Relaxed structures: monolayer Bi2Te3 on PtTe2

The learned potential PET-MAD placed the sheet on the contact. DFT then relaxed the sheet and the contact's outer planes.

The sheet on a slab of the contact (Bi26Pt32Te103), relaxed in r2SCAN+rVV10:
161
Lattice="-4.3721 15.1453 0 -10.9302 -11.359 0 0 0 33.7177" pbc="T T F"
Te -10.384 -9.15 7.21
Te -7.651 -6.311 7.21
Te -11.477 -5.364 7.21
Te -4.919 -3.471 7.21
Te -8.744 -2.524 7.21
Te -12.57 -1.578 7.21
Te -2.186 -0.631 7.21
Te -6.012 0.315 7.21
Te -9.837 1.262 7.21
Te -13.663 2.209 7.21
Te -3.279 3.155 7.21
Te -7.105 4.102 7.21
Te -10.93 5.048 7.21
Te -4.372 6.942 7.21
Te -8.198 7.888 7.21
Te -5.465 10.728 7.21
Pt -9.837 -6.942 8.652
Pt -7.105 -4.102 8.652
Pt -10.93 -3.155 8.652
Pt -4.372 -1.262 8.652
Pt -8.198 -0.316 8.652
Pt -12.023 0.631 8.652
Pt -1.639 1.578 8.652
Pt -5.465 2.524 8.652
Pt -9.291 3.471 8.652
Pt -13.116 4.417 8.652
Pt -2.733 5.364 8.652
Pt -6.558 6.311 8.652
Pt -10.384 7.257 8.652
Pt -3.826 9.15 8.652
Pt -7.651 10.097 8.652
Pt -4.919 12.937 8.652
Te -8.198 -8.519 10.039
Te -5.465 -5.679 10.039
Te -9.291 -4.733 10.039
Te -2.733 -2.84 10.039
Te -6.558 -1.893 10.039
Te -10.384 -0.947 10.039
Te 0 0 10.039
Te -3.826 0.947 10.039
Te -7.651 1.893 10.039
Te -11.477 2.84 10.039
Te -1.093 3.786 10.039
Te -4.919 4.733 10.039
Te -8.744 5.68 10.039
Te -2.186 7.573 10.039
Te -6.012 8.519 10.039
Te -3.279 11.359 10.039
Te -10.391 -9.155 12.74
Te -7.657 -6.339 12.722
Te -11.485 -5.388 12.707
Te -4.923 -3.479 12.719
Te -8.744 -2.547 12.663
Te -12.587 -1.572 12.66
Te -2.193 -0.616 12.738
Te -5.987 0.317 12.697
Te -9.822 1.273 12.652
Te -13.679 2.233 12.693
Te -3.264 3.156 12.742
Te -7.07 4.112 12.713
Te -10.919 5.053 12.71
Te -4.371 6.948 12.72
Te -8.193 7.89 12.733
Te -5.487 10.75 12.717
Pt -10.943 -3.156 14.041
Pt -8.194 -0.327 14.031
Pt -12.018 0.644 14.027
Pt -9.844 -6.951 14.12
Pt -7.118 -4.119 14.084
Pt -4.377 -1.268 14.111
Pt -1.639 1.58 14.146
Pt -5.45 2.52 14.11
Pt -9.266 3.468 14.067
Pt -13.106 4.421 14.104
Pt -2.734 5.371 14.119
Pt -6.546 6.317 14.119
Pt -10.377 7.249 14.118
Pt -3.833 9.172 14.079
Pt -7.659 10.102 14.12
Pt -4.922 12.954 14.108
Te -10.389 -0.941 15.448
Te -9.322 -4.715 15.518
Te -13.123 -3.745 15.515
Te -6.592 -1.913 15.509
Te -14.18 0.026 15.504
Te -7.651 1.856 15.5
Te -11.438 2.826 15.495
Te -5.481 -5.682 15.562
Te -2.735 -2.84 15.565
Te -3.836 0.925 15.572
Te -15.275 3.789 15.568
Te -1.101 3.803 15.58
Te -4.92 4.734 15.567
Te -8.726 5.66 15.552
Te -12.556 6.623 15.565
Te -6.003 8.54 15.56
Te -10.242 -8.557 19.033
Te -1.52 -0.997 19.039
Te -3.696 2.826 19.031
Te -12.405 -4.785 19.072
Te -8.017 -4.753 19.077
Te -10.241 -0.979 19.131
Te -5.866 -0.947 19.078
Te -12.474 2.793 19.089
Te -8.098 2.847 19.088
Te -10.262 6.61 19.057
Te -5.892 6.589 19.054
Te -3.703 10.332 19.087
Te -8.053 10.372 19.053
Bi -10.231 -6.037 20.785
Bi -5.862 -6.022 20.793
Bi -12.436 -2.265 20.821
Bi -8.039 -2.234 20.823
Bi -3.681 -2.241 20.782
Bi -14.644 1.53 20.798
Bi -1.509 1.545 20.752
Bi -10.266 1.559 20.828
Bi -5.875 1.569 20.788
Bi -12.45 5.341 20.784
Bi -3.694 5.323 20.776
Bi -8.081 5.35 20.797
Bi -5.886 9.098 20.795
Te -8.049 -7.296 22.849
Te -10.232 -3.517 22.839
Te -12.453 0.275 22.841
Te -8.058 0.301 22.839
Te -3.694 0.293 22.817
Te -14.637 4.064 22.817
Te -5.88 4.092 22.841
Te -1.497 4.064 22.811
Te -5.863 -3.506 22.861
Te -10.259 4.085 22.854
Te -3.698 7.844 22.853
Te -8.066 7.859 22.885
Te -5.896 11.629 22.854
Bi -10.248 -8.552 24.891
Bi -12.436 -4.775 24.894
Bi -8.05 -4.77 24.903
Bi -10.248 -0.981 24.893
Bi -5.869 -0.976 24.896
Bi -1.511 -0.983 24.893
Bi -12.446 2.812 24.895
Bi -8.066 2.822 24.899
Bi -3.692 2.812 24.89
Bi -10.249 6.602 24.914
Bi -5.885 6.595 24.912
Bi -8.062 10.374 24.918
Bi -3.704 10.369 24.902
Te -10.248 -6.037 26.607
Te -5.882 -6.027 26.638
Te -12.43 -2.249 26.604
Te -8.061 -2.234 26.606
Te -3.693 -2.226 26.62
Te -14.632 1.545 26.607
Te -10.257 1.546 26.601
Te -1.509 1.547 26.599
Te -5.873 1.556 26.604
Te -12.451 5.324 26.615
Te -8.065 5.329 26.631
Te -3.68 5.325 26.613
Te -5.874 9.116 26.636

The sheet on a slab of the contact (Bi24Pt26Te88), relaxed in r2SCAN+rVV10:
138
Lattice="0 15.1453 0 -13.1162 -7.5726 0 0 0 32.8119" pbc="T T F"
Te -12.444 -5.243 7.165
Te -9.417 -2.33 7.165
Te -2.354 -0.583 7.165
Te -6.39 0.583 7.165
Te -10.426 1.748 7.165
Te -3.363 3.495 7.165
Te -7.399 4.66 7.165
Te -11.435 5.825 7.165
Te -0.336 6.408 7.165
Te -4.372 7.573 7.165
Te -8.408 8.738 7.165
Te -1.345 10.485 7.165
Te -5.381 11.65 7.165
Pt -7.735 -4.078 8.466
Pt -11.771 -2.913 8.466
Pt -4.708 -1.165 8.466
Pt -8.744 0 8.466
Pt -12.78 1.165 8.466
Pt -1.682 1.748 8.466
Pt -5.717 2.913 8.466
Pt -9.753 4.078 8.466
Pt -2.691 5.825 8.466
Pt -6.726 6.99 8.466
Pt -10.762 8.155 8.466
Pt -3.699 9.903 8.466
Pt -0.673 12.815 8.466
Te -10.089 -4.66 9.741
Te -7.063 -1.747 9.741
Te -11.098 -0.582 9.741
Te 0 0 9.741
Te -4.036 1.165 9.741
Te -8.071 2.33 9.741
Te -12.107 3.495 9.741
Te -1.009 4.078 9.741
Te -5.045 5.243 9.741
Te -9.08 6.408 9.741
Te -2.018 8.155 9.741
Te -6.054 9.32 9.741
Te -3.027 12.233 9.741
Te -12.453 -5.241 12.208
Te -9.418 -2.328 12.239
Te -2.363 -0.602 12.195
Te -6.405 0.561 12.212
Te -10.417 1.75 12.216
Te -3.37 3.474 12.178
Te -7.414 4.669 12.179
Te -11.444 5.842 12.194
Te -0.312 6.403 12.205
Te -4.358 7.58 12.174
Te -8.421 8.764 12.203
Te -1.32 10.486 12.194
Te -5.379 11.647 12.211
Pt -2.683 5.815 13.444
Pt -6.727 7.005 13.444
Pt -7.732 -4.071 13.507
Pt -11.771 -2.918 13.507
Pt -4.712 -1.176 13.491
Pt -8.748 0 13.516
Pt -12.765 1.164 13.487
Pt -1.694 1.731 13.467
Pt -5.732 2.908 13.453
Pt -9.761 4.094 13.471
Pt -10.771 8.167 13.483
Pt -3.679 9.902 13.463
Pt -0.67 12.815 13.475
Te -5.051 5.247 14.703
Te -2 8.13 14.748
Te -10.086 -4.667 14.811
Te -7.054 -1.742 14.819
Te -11.107 -0.589 14.816
Te -0.015 -0.007 14.788
Te -4.062 1.161 14.763
Te -8.092 2.365 14.774
Te -12.106 3.511 14.79
Te -1.034 4.042 14.761
Te -9.075 6.439 14.756
Te -6.013 9.322 14.756
Te -3.005 12.222 14.786
Te -9.303 -2.387 18.111
Te -11.487 1.424 18.15
Te -11.493 -6.187 18.159
Te -4.92 -2.39 18.154
Te -7.052 1.383 18.171
Te -2.686 1.418 18.198
Te -9.299 5.137 18.203
Te -0.557 5.247 18.186
Te -7.159 8.931 18.193
Te -2.782 9.012 18.212
Te -0.557 12.764 18.172
Te -4.912 5.186 18.263
Bi -11.47 -3.638 19.871
Bi -7.129 -3.641 19.871
Bi -9.293 0.128 19.861
Bi -4.902 0.133 19.9
Bi -0.532 0.137 19.906
Bi -11.496 3.909 19.904
Bi -7.11 3.894 19.944
Bi -2.706 3.935 19.948
Bi -9.317 7.691 19.914
Bi -0.553 7.74 19.91
Bi -2.753 11.523 19.91
Bi -4.946 7.726 19.956
Te -9.306 -4.914 21.924
Te -11.477 -1.112 21.913
Te -7.107 -1.126 21.913
Te -2.723 -1.113 21.994
Te -9.304 2.637 21.95
Te -4.898 2.652 21.96
Te -0.521 2.668 21.964
Te -11.489 6.429 21.997
Te -7.129 6.431 21.964
Te -2.736 6.474 21.96
Te -4.948 10.258 21.957
Te -0.569 10.254 21.987
Bi -11.477 -6.185 24.015
Bi -9.296 -2.385 23.994
Bi -4.918 -2.371 24.012
Bi -11.496 1.404 24.01
Bi -7.108 1.396 24.007
Bi -2.717 1.399 24.021
Bi -9.31 5.172 24.02
Bi -4.922 5.186 24.018
Bi -0.544 5.191 24.01
Bi -7.118 8.974 24.011
Bi -2.746 8.994 24.02
Bi -0.555 12.763 24.029
Te -11.469 -3.636 25.716
Te -7.126 -3.644 25.714
Te -9.293 0.128 25.711
Te -4.917 0.149 25.728
Te -0.536 0.15 25.748
Te -11.483 3.903 25.744
Te -7.099 3.905 25.724
Te -2.721 3.945 25.726
Te -9.292 7.695 25.731
Te -4.944 7.713 25.724
Te -0.563 7.72 25.726
Te -2.763 11.508 25.744
